Relaxed structures: Pnnm RuSb2(010) on Imma SiB3(100)

4 cells of RuSb2(010) on 1 of SiB3(100), with [100] along [001]; the film is strained by +4.0% and −2.1% in the plane and −1.1% along its normal. The learned potential PET-MAD placed the film on the substrate, for up to three pairs of terminations. DFT then relaxed up to 6 Å on each side of the interface, with the rest of the substrate held and the rest of the film rigid, and the same atoms of each slab alone.

The interface (144 B, 28 Ru, 56 Sb and 48 Si atoms), relaxed in r2SCAN+rVV10:
276
Lattice="6.1996 0 0 0 12.5422 0 0 0 60.48" pbc="T T F"
Si 0.878 3.12 6.617
Si 5.349 9.391 6.603
B 5.392 0.054 7.086
B 5.416 6.2 7.083
B 0.81 6.325 7.091
B 0.786 12.472 7.087
B 0.09 1.461 7.475
B 0.117 4.791 7.486
B 6.113 7.732 7.476
B 6.087 11.064 7.484
B 1.468 0.83 8.381
B 4.787 1.018 8.36
Si 3.071 1.993 8.383
Si 3.091 4.279 8.406
B 4.809 5.244 8.362
B 1.488 5.439 8.393
B 4.734 7.1 8.379
B 1.415 7.292 8.363
Si 3.13 8.266 8.378
Si 3.109 10.549 8.405
B 1.392 11.515 8.364
B 4.713 11.708 8.387
B 0.035 1.424 9.31
B 0.052 4.848 9.317
B 6.164 7.695 9.31
B 6.149 11.119 9.315
B 5.236 0.046 9.825
B 5.247 6.225 9.824
B 0.963 6.318 9.827
B 0.952 12.495 9.824
Si 0.398 3.131 10.358
Si 5.808 9.403 10.359
Si 2.701 3.131 10.653
Si 3.504 9.402 10.652
B 4.063 0.028 11.088
B 4.067 6.243 11.087
B 2.137 6.299 11.089
B 2.132 12.514 11.087
B 3.08 1.409 11.633
B 3.081 4.861 11.632
B 3.12 7.68 11.633
B 3.12 11.132 11.632
B 1.681 0.869 12.549
B 4.488 0.934 12.549
Si 6.184 1.94 12.549
Si 6.184 4.332 12.549
B 4.488 5.337 12.549
B 1.681 5.402 12.549
B 4.519 7.14 12.549
B 1.712 7.205 12.549
Si 0.016 8.211 12.549
Si 0.016 10.603 12.549
B 1.712 11.608 12.549
B 4.519 11.673 12.549
B 3.084 1.414 13.475
B 3.084 4.857 13.475
B 3.116 7.685 13.475
B 3.116 11.128 13.475
B 4.062 0.02 14.012
B 2.137 6.291 14.012
B 4.062 6.251 14.012
B 2.137 12.522 14.012
Si 2.706 3.136 14.485
Si 3.494 9.407 14.485
Si 0.394 3.136 14.789
Si 5.806 9.407 14.789
B 5.237 0.02 15.262
B 0.963 6.291 15.262
B 5.237 6.251 15.262
B 0.963 12.522 15.262
B 0.016 1.414 15.799
B 0.016 4.857 15.799
B 6.184 7.685 15.799
B 6.184 11.128 15.799
B 1.419 0.869 16.725
B 4.812 0.934 16.725
Si 3.116 1.94 16.725
Si 3.116 4.332 16.725
B 4.812 5.337 16.725
B 1.419 5.402 16.725
B 4.781 7.14 16.725
B 1.388 7.205 16.725
Si 3.084 8.211 16.725
Si 3.084 10.603 16.725
B 1.388 11.608 16.725
B 4.781 11.673 16.725
B 0.016 1.414 17.651
B 0.016 4.857 17.651
B 6.184 7.685 17.651
B 6.184 11.128 17.651
B 5.237 0.02 18.188
B 0.963 6.291 18.188
B 5.237 6.251 18.188
B 0.963 12.522 18.188
Si 0.394 3.136 18.661
Si 5.806 9.407 18.661
Si 2.706 3.136 18.965
Si 3.494 9.407 18.965
B 4.062 0.02 19.439
B 2.137 6.291 19.439
B 4.062 6.251 19.439
B 2.137 12.522 19.439
B 3.084 1.414 19.975
B 3.084 4.857 19.975
B 3.116 7.685 19.975
B 3.116 11.128 19.975
B 1.681 0.869 20.901
B 4.488 0.934 20.901
Si 6.184 1.94 20.901
Si 6.184 4.332 20.901
B 4.488 5.337 20.901
B 1.681 5.402 20.901
B 4.519 7.14 20.901
B 1.712 7.205 20.901
Si 0.016 8.211 20.901
Si 0.016 10.603 20.901
B 1.712 11.608 20.901
B 4.519 11.673 20.901
B 3.084 1.414 21.828
B 3.084 4.857 21.828
B 3.116 7.685 21.828
B 3.116 11.128 21.828
B 4.062 0.02 22.364
B 2.137 6.291 22.364
B 4.062 6.251 22.364
B 2.137 12.522 22.364
Si 2.706 3.136 22.837
Si 3.494 9.407 22.837
Si 0.394 3.136 23.142
Si 5.806 9.407 23.142
B 5.237 0.02 23.615
B 0.963 6.291 23.615
B 5.237 6.251 23.615
B 0.963 12.522 23.615
B 0.016 1.414 24.151
B 0.016 4.857 24.151
B 6.184 7.685 24.151
B 6.184 11.128 24.151
B 1.419 0.869 25.078
B 4.812 0.934 25.078
Si 3.116 1.94 25.078
Si 3.116 4.332 25.078
B 4.812 5.337 25.078
B 1.419 5.402 25.078
B 4.781 7.14 25.078
B 1.388 7.205 25.078
Si 3.084 8.211 25.078
Si 3.084 10.603 25.078
B 1.388 11.608 25.078
B 4.781 11.673 25.078
B 0.018 1.421 26.002
B 0.021 4.859 25.99
B 6.189 7.692 26.002
B 6.182 11.127 25.985
B 0.972 6.289 26.531
B 0.966 12.522 26.529
B 5.249 0.024 26.56
B 5.252 6.258 26.56
Si 0.386 3.137 26.984
Si 5.821 9.411 26.977
Si 2.706 3.09 27.335
Si 3.505 9.355 27.332
B 4.09 6.239 27.846
B 2.151 6.255 27.778
B 2.146 12.491 27.775
B 4.086 12.539 27.846
B 3.114 4.828 28.295
B 3.128 11.099 28.293
B 3.056 1.358 28.376
B 3.088 7.638 28.377
B 1.608 0.776 29.24
Si 6.168 4.229 29.2
B 1.654 5.297 29.164
B 1.636 7.095 29.241
Si 6.178 10.487 29.184
B 1.668 11.518 29.154
B 4.492 5.304 29.332
B 4.509 11.611 29.337
B 4.447 0.864 29.38
B 4.477 7.101 29.384
Si 6.163 1.889 29.464
Si 6.183 8.163 29.488
B 3.041 4.739 30.109
B 3.064 11.006 30.104
B 2.974 1.335 30.216
B 3.012 7.615 30.216
B 2.115 6.112 30.641
B 2.103 12.351 30.637
B 3.866 6.186 30.847
B 3.858 12.469 30.846
Si 3.294 3.075 31.168
Si 3.337 9.351 31.166
Sb 0.183 1.95 32.133
Sb 0.196 8.215 32.148
Sb 0.415 5.166 32.177
Sb 0.417 11.437 32.189
Ru 4.562 0.252 33.031
Ru 4.563 6.522 33.035
Ru 4.484 3.373 33.123
Ru 4.497 9.651 33.129
Sb 2.623 1.792 34.003
Sb 2.62 5.002 34.041
Sb 2.626 8.067 34.005
Sb 2.621 11.273 34.045
Sb 5.709 0.28 35.461
Sb 5.725 3.434 35.491
Sb 5.71 6.551 35.461
Sb 5.727 9.706 35.498
Ru 1.463 1.858 36.4
Ru 1.479 5.007 36.427
Ru 1.466 8.129 36.403
Ru 1.48 11.279 36.429
Sb 3.439 0.296 37.336
Sb 3.439 3.432 37.336
Sb 3.439 6.567 37.336
Sb 3.439 9.703 37.336
Sb 0.336 1.872 38.8
Sb 0.336 5.007 38.8
Sb 0.336 8.143 38.8
Sb 0.336 11.278 38.8
Ru 4.575 0.304 39.723
Ru 4.575 3.44 39.723
Ru 4.575 6.575 39.723
Ru 4.575 9.711 39.723
Sb 2.616 1.876 40.651
Sb 2.616 5.011 40.651
Sb 2.616 8.147 40.651
Sb 2.616 11.283 40.651
Sb 5.718 0.307 42.11
Sb 5.718 3.443 42.11
Sb 5.718 6.578 42.11
Sb 5.718 9.714 42.11
Ru 1.478 1.869 43.037
Ru 1.478 5.005 43.037
Ru 1.478 8.14 43.037
Ru 1.478 11.276 43.037
Sb 3.439 0.296 43.962
Sb 3.439 3.432 43.962
Sb 3.439 6.567 43.962
Sb 3.439 9.703 43.962
Sb 0.336 1.872 45.426
Sb 0.336 5.007 45.426
Sb 0.336 8.143 45.426
Sb 0.336 11.278 45.426
Ru 4.575 0.304 46.349
Ru 4.575 3.44 46.349
Ru 4.575 6.575 46.349
Ru 4.575 9.711 46.349
Sb 2.616 1.876 47.277
Sb 2.616 5.011 47.277
Sb 2.616 8.147 47.277
Sb 2.616 11.283 47.277
Sb 5.718 0.307 48.736
Sb 5.718 3.443 48.736
Sb 5.718 6.578 48.736
Sb 5.718 9.714 48.736
Ru 1.465 1.874 49.665
Ru 1.465 5.01 49.665
Ru 1.465 8.145 49.665
Ru 1.465 11.281 49.665
Sb 3.423 0.31 50.546
Sb 3.423 3.445 50.546
Sb 3.423 6.581 50.546
Sb 3.423 9.716 50.546
Sb 0.314 1.873 52.099
Sb 0.314 5.009 52.099
Sb 0.314 8.144 52.099
Sb 0.314 11.28 52.099
Ru 4.483 0.307 52.841
Ru 4.483 3.442 52.841
Ru 4.483 6.578 52.841
Ru 4.483 9.713 52.841
Sb 2.66 1.871 53.939
Sb 2.66 5.007 53.939
Sb 2.66 8.143 53.939
Sb 2.66 11.278 53.939

The strained slab of Pnnm RuSb2(010) alone (28 Ru and 56 Sb atoms), relaxed in r2SCAN+rVV10:
84
Lattice="6.1996 0 0 0 12.5422 0 0 0 35.84" pbc="T T F"
Sb 0.277 1.799 7.007
Sb 0.277 4.935 7.017
Sb 0.277 8.071 7.006
Sb 0.277 11.206 7.017
Ru 4.656 0.234 8.133
Ru 4.656 3.365 8.133
Ru 4.656 6.505 8.133
Ru 4.656 9.636 8.133
Sb 2.608 1.799 8.86
Sb 2.612 4.935 8.86
Sb 2.608 8.071 8.86
Sb 2.612 11.206 8.86
Sb 5.761 0.232 10.384
Sb 5.761 3.367 10.384
Sb 5.761 6.503 10.384
Sb 5.761 9.639 10.384
Ru 1.505 1.8 11.287
Ru 1.506 4.936 11.287
Ru 1.505 8.071 11.287
Ru 1.506 11.207 11.287
Sb 3.459 0.23 12.216
Sb 3.459 3.365 12.216
Sb 3.459 6.501 12.216
Sb 3.459 9.636 12.216
Sb 0.356 1.805 13.679
Sb 0.356 4.941 13.679
Sb 0.356 8.076 13.679
Sb 0.356 11.212 13.679
Ru 4.595 0.238 14.603
Ru 4.595 3.373 14.603
Ru 4.595 6.509 14.603
Ru 4.595 9.644 14.603
Sb 2.637 1.81 15.53
Sb 2.637 4.945 15.53
Sb 2.637 8.081 15.53
Sb 2.637 11.216 15.53
Sb 5.738 0.241 16.989
Sb 5.738 3.377 16.989
Sb 5.738 6.512 16.989
Sb 5.738 9.648 16.989
Ru 1.498 1.803 17.917
Ru 1.498 4.938 17.917
Ru 1.498 8.074 17.917
Ru 1.498 11.209 17.917
Sb 3.459 0.23 18.841
Sb 3.459 3.365 18.841
Sb 3.459 6.501 18.841
Sb 3.459 9.636 18.841
Sb 0.356 1.805 20.305
Sb 0.356 4.941 20.305
Sb 0.356 8.076 20.305
Sb 0.356 11.212 20.305
Ru 4.595 0.238 21.229
Ru 4.595 3.373 21.229
Ru 4.595 6.509 21.229
Ru 4.595 9.644 21.229
Sb 2.637 1.81 22.156
Sb 2.637 4.945 22.156
Sb 2.637 8.081 22.156
Sb 2.637 11.216 22.156
Sb 5.738 0.241 23.615
Sb 5.738 3.377 23.615
Sb 5.738 6.512 23.615
Sb 5.738 9.648 23.615
Ru 1.485 1.808 24.545
Ru 1.485 4.943 24.545
Ru 1.485 8.079 24.545
Ru 1.485 11.214 24.545
Sb 3.443 0.243 25.426
Sb 3.443 3.379 25.426
Sb 3.443 6.515 25.426
Sb 3.443 9.65 25.426
Sb 0.334 1.807 26.979
Sb 0.334 4.942 26.979
Sb 0.334 8.078 26.979
Sb 0.334 11.213 26.979
Ru 4.503 0.24 27.721
Ru 4.503 3.376 27.721
Ru 4.503 6.511 27.721
Ru 4.503 9.647 27.721
Sb 2.68 1.805 28.819
Sb 2.68 4.941 28.819
Sb 2.68 8.076 28.819
Sb 2.68 11.212 28.819

The interface (144 B, 28 Ru, 56 Sb and 48 Si atoms), relaxed in r2SCAN+rVV10:
276
Lattice="6.1996 0 0 0 12.5422 0 0 0 61.44" pbc="T T F"
Si 3.209 9.412 6.802
Si 5.437 9.403 7.338
B 0.766 0.062 7.717
B 0.764 6.2 7.716
B 5.363 0.109 7.77
B 5.361 6.152 7.771
B 6.125 7.674 8.086
B 6.126 11.131 8.087
B 0.007 1.439 8.234
B 0.007 4.824 8.232
Si 3.087 8.169 8.824
Si 3.088 10.624 8.862
B 1.453 0.928 9.027
B 1.454 5.333 9.027
B 1.397 7.182 8.987
B 1.399 11.622 8.989
B 4.759 1.021 9.081
Si 3.089 2.025 9.06
Si 3.087 4.229 9.064
B 4.755 5.235 9.079
B 4.716 7.076 9.053
B 4.718 11.726 9.054
B 6.17 7.659 9.924
B 6.172 11.147 9.927
B 0.025 1.46 10
B 0.023 4.801 9.998
B 5.245 0.045 10.503
B 5.244 6.218 10.5
B 0.966 6.275 10.474
B 0.968 12.529 10.476
Si 5.812 9.402 10.949
Si 0.419 3.131 11.046
Si 3.485 9.407 11.207
Si 2.733 3.134 11.32
B 4.063 0.021 11.748
B 4.062 6.246 11.747
B 2.141 6.293 11.736
B 2.143 12.517 11.737
B 3.083 1.411 12.296
B 3.082 4.859 12.297
B 3.12 7.692 12.268
B 3.121 11.119 12.273
B 1.681 0.869 13.2
B 4.488 0.934 13.2
Si 6.184 1.94 13.2
Si 6.184 4.332 13.2
B 4.488 5.337 13.2
B 1.681 5.402 13.2
B 4.519 7.14 13.2
B 1.712 7.205 13.2
Si 0.016 8.211 13.2
Si 0.016 10.603 13.2
B 1.712 11.608 13.2
B 4.519 11.673 13.2
B 3.084 1.414 14.126
B 3.084 4.857 14.126
B 3.116 7.685 14.126
B 3.116 11.128 14.126
B 4.062 0.02 14.663
B 2.137 6.291 14.663
B 4.062 6.251 14.663
B 2.137 12.522 14.663
Si 2.706 3.136 15.136
Si 3.494 9.407 15.136
Si 0.394 3.136 15.441
Si 5.806 9.407 15.441
B 5.237 0.02 15.914
B 0.963 6.291 15.914
B 5.237 6.251 15.914
B 0.963 12.522 15.914
B 0.016 1.414 16.45
B 0.016 4.857 16.45
B 6.184 7.685 16.45
B 6.184 11.128 16.45
B 1.419 0.869 17.376
B 4.812 0.934 17.376
Si 3.116 1.94 17.376
Si 3.116 4.332 17.376
B 4.812 5.337 17.376
B 1.419 5.402 17.376
B 4.781 7.14 17.376
B 1.388 7.205 17.376
Si 3.084 8.211 17.376
Si 3.084 10.603 17.376
B 1.388 11.608 17.376
B 4.781 11.673 17.376
B 0.016 1.414 18.303
B 0.016 4.857 18.303
B 6.184 7.685 18.303
B 6.184 11.128 18.303
B 5.237 0.02 18.839
B 0.963 6.291 18.839
B 5.237 6.251 18.839
B 0.963 12.522 18.839
Si 0.394 3.136 19.312
Si 5.806 9.407 19.312
Si 2.706 3.136 19.617
Si 3.494 9.407 19.617
B 4.062 0.02 20.09
B 2.137 6.291 20.09
B 4.062 6.251 20.09
B 2.137 12.522 20.09
B 3.084 1.414 20.626
B 3.084 4.857 20.626
B 3.116 7.685 20.626
B 3.116 11.128 20.626
B 1.681 0.869 21.553
B 4.488 0.934 21.553
Si 6.184 1.94 21.553
Si 6.184 4.332 21.553
B 4.488 5.337 21.553
B 1.681 5.402 21.553
B 4.519 7.14 21.553
B 1.712 7.205 21.553
Si 0.016 8.211 21.553
Si 0.016 10.603 21.553
B 1.712 11.608 21.553
B 4.519 11.673 21.553
B 3.084 1.414 22.479
B 3.084 4.857 22.479
B 3.116 7.685 22.479
B 3.116 11.128 22.479
B 4.062 0.02 23.015
B 2.137 6.291 23.015
B 4.062 6.251 23.015
B 2.137 12.522 23.015
Si 2.706 3.136 23.489
Si 3.494 9.407 23.489
Si 0.394 3.136 23.793
Si 5.806 9.407 23.793
B 5.237 0.02 24.266
B 0.963 6.291 24.266
B 5.237 6.251 24.266
B 0.963 12.522 24.266
B 0.016 1.414 24.803
B 0.016 4.857 24.803
B 6.184 7.685 24.803
B 6.184 11.128 24.803
B 1.419 0.869 25.729
B 4.812 0.934 25.729
Si 3.116 1.94 25.729
Si 3.116 4.332 25.729
B 4.812 5.337 25.729
B 1.419 5.402 25.729
B 4.781 7.14 25.729
B 1.388 7.205 25.729
Si 3.084 8.211 25.729
Si 3.084 10.603 25.729
B 1.388 11.608 25.729
B 4.781 11.673 25.729
B 0.016 1.421 26.647
B 6.178 7.695 26.644
B 6.18 11.119 26.647
B 0.018 4.863 26.652
B 5.236 0.019 27.19
B 0.955 6.302 27.214
B 5.232 6.259 27.185
B 0.95 12.528 27.194
Si 0.401 3.133 27.645
Si 5.835 9.406 27.668
Si 2.712 3.128 27.977
Si 3.505 9.385 27.996
B 4.065 6.256 28.444
B 4.064 0.008 28.453
B 2.116 6.291 28.511
B 2.117 12.518 28.455
B 3.115 1.409 29.003
B 3.078 4.86 28.974
B 3.14 7.667 29.044
B 3.067 11.122 28.967
B 4.53 5.307 29.836
B 1.698 0.862 29.928
B 4.552 0.867 29.931
Si 0.02 4.296 29.905
B 4.602 7.111 29.911
B 1.65 11.624 29.944
B 4.514 11.608 29.882
Si 6.189 1.998 29.986
B 1.694 5.379 30.008
B 1.736 7.168 30.037
Si 0.06 8.245 29.959
Si 6.192 10.502 29.951
B 3.154 1.415 30.826
B 3.138 4.801 30.774
B 3.079 11.113 30.76
B 3.221 7.601 30.86
B 4.088 6.151 31.308
B 4.041 12.44 31.35
B 2.305 6.239 31.547
B 2.261 12.518 31.458
Si 3.174 3.217 31.942
Si 1.332 1.777 31.988
Sb 3.016 9.388 32.097
Sb 5.565 5.476 32.921
Sb 5.388 11.355 33.014
Sb 5.294 2.203 33.279
Ru 1.189 0.379 33.818
Ru 1.438 3.328 33.801
Ru 1.514 6.489 33.779
Ru 1.342 9.874 34.002
Sb 3.349 5.043 34.761
Sb 3.192 11.398 34.885
Sb 3.115 1.854 35.048
Sb 3.014 8.144 34.968
Sb 0.177 6.619 36.205
Sb 0.13 0.358 36.307
Sb 0.167 3.5 36.299
Sb 0.117 9.799 36.286
Ru 4.414 5.049 37.213
Ru 4.407 8.189 37.201
Ru 4.392 1.929 37.284
Ru 4.367 11.363 37.263
Sb 2.424 0.362 38.167
Sb 2.424 3.497 38.167
Sb 2.424 6.633 38.167
Sb 2.424 9.768 38.167
Sb 5.528 1.938 39.631
Sb 5.528 5.073 39.631
Sb 5.528 8.209 39.631
Sb 5.528 11.344 39.631
Ru 1.289 0.37 40.554
Ru 1.289 3.505 40.554
Ru 1.289 6.641 40.554
Ru 1.289 9.777 40.554
Sb 3.247 1.942 41.482
Sb 3.247 5.077 41.482
Sb 3.247 8.213 41.482
Sb 3.247 11.348 41.482
Sb 0.146 0.373 42.941
Sb 0.146 3.509 42.941
Sb 0.146 6.644 42.941
Sb 0.146 9.78 42.941
Ru 4.386 1.935 43.868
Ru 4.386 5.07 43.868
Ru 4.386 8.206 43.868
Ru 4.386 11.341 43.868
Sb 2.424 0.362 44.793
Sb 2.424 3.497 44.793
Sb 2.424 6.633 44.793
Sb 2.424 9.768 44.793
Sb 5.528 1.938 46.257
Sb 5.528 5.073 46.257
Sb 5.528 8.209 46.257
Sb 5.528 11.344 46.257
Ru 1.289 0.37 47.18
Ru 1.289 3.505 47.18
Ru 1.289 6.641 47.18
Ru 1.289 9.777 47.18
Sb 3.247 1.942 48.108
Sb 3.247 5.077 48.108
Sb 3.247 8.213 48.108
Sb 3.247 11.348 48.108
Sb 0.146 0.373 49.566
Sb 0.146 3.509 49.566
Sb 0.146 6.644 49.566
Sb 0.146 9.78 49.566
Ru 4.399 1.94 50.496
Ru 4.399 5.075 50.496
Ru 4.399 8.211 50.496
Ru 4.399 11.346 50.496
Sb 2.44 0.376 51.377
Sb 2.44 3.511 51.377
Sb 2.44 6.647 51.377
Sb 2.44 9.782 51.377
Sb 5.549 1.939 52.93
Sb 5.549 5.074 52.93
Sb 5.549 8.21 52.93
Sb 5.549 11.345 52.93
Ru 1.381 0.373 53.672
Ru 1.381 3.508 53.672
Ru 1.381 6.644 53.672
Ru 1.381 9.779 53.672
Sb 3.204 1.937 54.77
Sb 3.204 5.073 54.77
Sb 3.204 8.208 54.77
Sb 3.204 11.344 54.77
